Relaxed structures from a DFT study of AlMe2Cl adsorbed on bare Mo(110)

They can include metastable forms and reference structures, such as a clean host or a free molecule. Learned potentials proposed many of the starting structures, and made any amorphous part.

A slab (AlC2ClH6Mo64), relaxed in vdW-DF2 with the first 32 atoms held:
74
Lattice="11.1831 0 0 -3.7277 10.5435 0 0 0 28.7504" pbc="T T F"
Mo 0.932 1.318 5.134
Mo 3.727 1.318 5.134
Mo 6.523 1.318 5.134
Mo 9.319 1.318 5.134
Mo 0 3.954 5.134
Mo 2.796 3.954 5.134
Mo 5.592 3.954 5.134
Mo 8.387 3.954 5.134
Mo -0.932 6.59 5.134
Mo 1.864 6.59 5.134
Mo 4.66 6.59 5.134
Mo 7.456 6.59 5.134
Mo -1.864 9.226 5.134
Mo 0.932 9.226 5.134
Mo 3.727 9.226 5.134
Mo 6.523 9.226 5.134
Mo 0 0 7.417
Mo 2.796 0 7.417
Mo 5.592 0 7.417
Mo 8.387 0 7.417
Mo -0.932 2.636 7.417
Mo 1.864 2.636 7.417
Mo 4.66 2.636 7.417
Mo 7.456 2.636 7.417
Mo -1.864 5.272 7.417
Mo 0.932 5.272 7.417
Mo 3.727 5.272 7.417
Mo 6.523 5.272 7.417
Mo -2.796 7.907 7.417
Mo 0 7.907 7.417
Mo 2.796 7.907 7.417
Mo 5.592 7.907 7.417
Mo 0.924 1.31 9.681
Mo 3.741 1.314 9.727
Mo 6.516 1.325 9.731
Mo 9.316 1.322 9.709
Mo -0.008 3.952 9.703
Mo 2.796 3.958 9.701
Mo 5.587 3.954 9.728
Mo 8.403 3.955 9.688
Mo -0.927 6.588 9.711
Mo 1.877 6.583 9.711
Mo 4.655 6.586 9.706
Mo 7.464 6.587 9.711
Mo -1.86 9.225 9.712
Mo 0.933 9.21 9.689
Mo 3.721 9.235 9.709
Mo 6.519 9.216 9.706
Mo 0.011 0.016 11.893
Mo 1.855 2.604 11.905
Mo 7.49 2.621 11.928
Mo 10.222 2.646 11.896
Mo -1.849 5.272 11.901
Mo 0.937 5.255 11.911
Mo 6.562 5.289 11.857
Mo -2.78 7.905 11.898
Mo 0.005 7.897 11.899
Mo 5.6 7.916 11.884
Mo 2.777 7.957 11.876
Mo -0.936 10.527 11.879
Mo 1.892 10.52 11.937
Mo 4.74 10.496 11.891
Mo 4.552 2.688 11.958
Mo 3.747 5.285 12.037
Cl 5.932 1.743 13.947
Al 2.627 3.981 14.162
H 4.552 6.16 14.252
C 3.954 5.418 14.79
H 4.662 4.822 15.375
H 1.248 2.229 15.53
H 3.316 5.993 15.471
C 1.907 3.065 15.772
H 2.732 2.687 16.384
H 1.34 3.78 16.379
